Relaxed point defects in La4Rh3 (I-43d)

Each is one defect in a periodic cell, named by the atoms that it adds and removes. Nearby atoms may have rearranged, and its site needn't be the most stable one. Unless it was free, the lattice is the bulk crystal's, which may come from another functional.

One La vacancy (La31Rh24), relaxed in r2SCAN+rVV10:
55
Lattice="-8.928 -8.928 0 -8.928 0 8.928 17.8561 17.8561 -17.8561" pbc="T T T"
La 15.218 16.109 -16.086
La 11.687 11.687 -15.097
Rh 8.995 11.092 -14.017
Rh 7.027 8.114 -13.351
Rh 11.17 14.624 -13.362
La 4.932 4.932 -12.924
La 4.146 8.443 -12.809
La 10.656 11.619 -11.544
La 7.067 10.665 -11.435
Rh 7.881 13.334 -11.09
La 1.77 6.29 -10.675
La 7.147 7.147 -10.709
Rh 4.505 7.027 -9.742
La 3.105 9.545 -9.326
La 4.952 12.871 -9.333
Rh 2.29 3.451 -8.9
Rh 6.25 9.468 -8.834
La 0.352 0.352 -8.576
La -0.366 4.178 -8.391
Rh 0.171 7.309 -8.317
La 2.827 6.215 -7.245
La 6.421 7.067 -7.191
Rh 3.839 8.995 -6.764
Rh 5.696 13.423 -6.686
La -2.616 1.728 -6.238
La 2.71 2.71 -6.218
La 0.617 8.53 -5.823
Rh 0.028 2.29 -5.477
La -0.485 5.047 -4.782
Rh 2.265 5.65 -4.569
Rh -2.162 -1.047 -4.523
La -3.987 -3.987 -3.987
La 3.943 8.523 -3.976
Rh -4.434 2.242 -3.232
La 1.683 2.827 -2.713
Rh 0.54 9.022 -2.678
La -1.747 1.77 -2.638
Rh -0.814 4.505 -1.901
La 1.737 6.421 -1.861
La -1.765 -1.765 -1.765
Rh -4.523 -2.162 -1.047
La -3.881 4.146 -0.485
La -4.75 0.537 -0.366
Rh -6.764 -5.089 0.067
Rh -1.619 0.611 0.171
Rh -8.834 -2.678 0.54
La -9.326 -5.823 0.617
La -6.238 -2.616 1.728
Rh -5.477 0.028 2.29
Rh -3.278 4.359 2.265
La -11.641 -7.245 2.827
La -9.333 -3.976 3.943
La -8.391 -0.366 4.178
Rh -13.497 -6.663 5.65
Rh -8.317 0.171 7.309

One Rh vacancy (La32Rh23), relaxed in r2SCAN+rVV10:
55
Lattice="-8.928 -8.928 0 -8.928 0 8.928 17.8561 17.8561 -17.8561" pbc="T T T"
La 9.342 9.438 -17.407
La 15.148 16.115 -16.125
La 11.661 11.678 -15.116
Rh 9.017 11.107 -14.566
Rh 6.672 7.794 -13.386
Rh 11.163 14.488 -13.4
La 4.945 4.947 -12.904
La 12.887 17.371 -12.912
La 7.171 10.671 -11.629
La 10.667 11.636 -11.649
Rh 7.812 13.392 -11.16
La 7.173 7.178 -10.678
La 10.667 15.148 -10.671
Rh 4.439 6.761 -9.924
La 3.963 9.436 -9.446
La 4.957 12.903 -9.404
Rh 2.235 3.368 -8.92
Rh 6.607 9.986 -8.875
La 0.476 0.501 -8.437
La -0.475 3.995 -8.439
Rh 0.089 6.749 -7.754
La 2.733 6.178 -7.204
La 6.282 7.145 -7.206
Rh 5.567 13.408 -6.697
La -2.646 1.783 -6.186
Rh 0.024 2.238 -5.562
La -0.477 4.946 -4.946
La 0.414 8.418 -4.913
Rh -2.321 -1.058 -4.517
Rh 2.257 5.701 -4.529
La -4.965 -0.508 -3.946
Rh -4.489 2.167 -3.468
La -1.755 1.75 -2.714
La 1.751 2.72 -2.715
Rh -1.116 4.464 -2.232
Rh 1.129 8.929 -2.216
La -1.757 -1.743 -1.763
La -7.177 -2.72 -1.749
Rh -4.467 -2.224 -1.136
La -4.969 0.485 -0.48
La -3.983 3.981 -0.488
Rh -2.256 1.134 -0.006
Rh -6.671 -5.701 0.065
La -9.405 -4.946 0.482
Rh -8.904 -2.238 1.098
La -6.191 -2.712 1.747
Rh -5.58 0 2.232
Rh -3.361 4.448 2.233
La -11.636 -7.187 2.733
La -6.191 2.712 2.717
La -9.403 -3.995 3.975
La -8.452 -0.501 3.973
La -12.899 -3.975 4.94
Rh -13.395 -6.704 5.6
Rh -7.799 -0.001 6.68
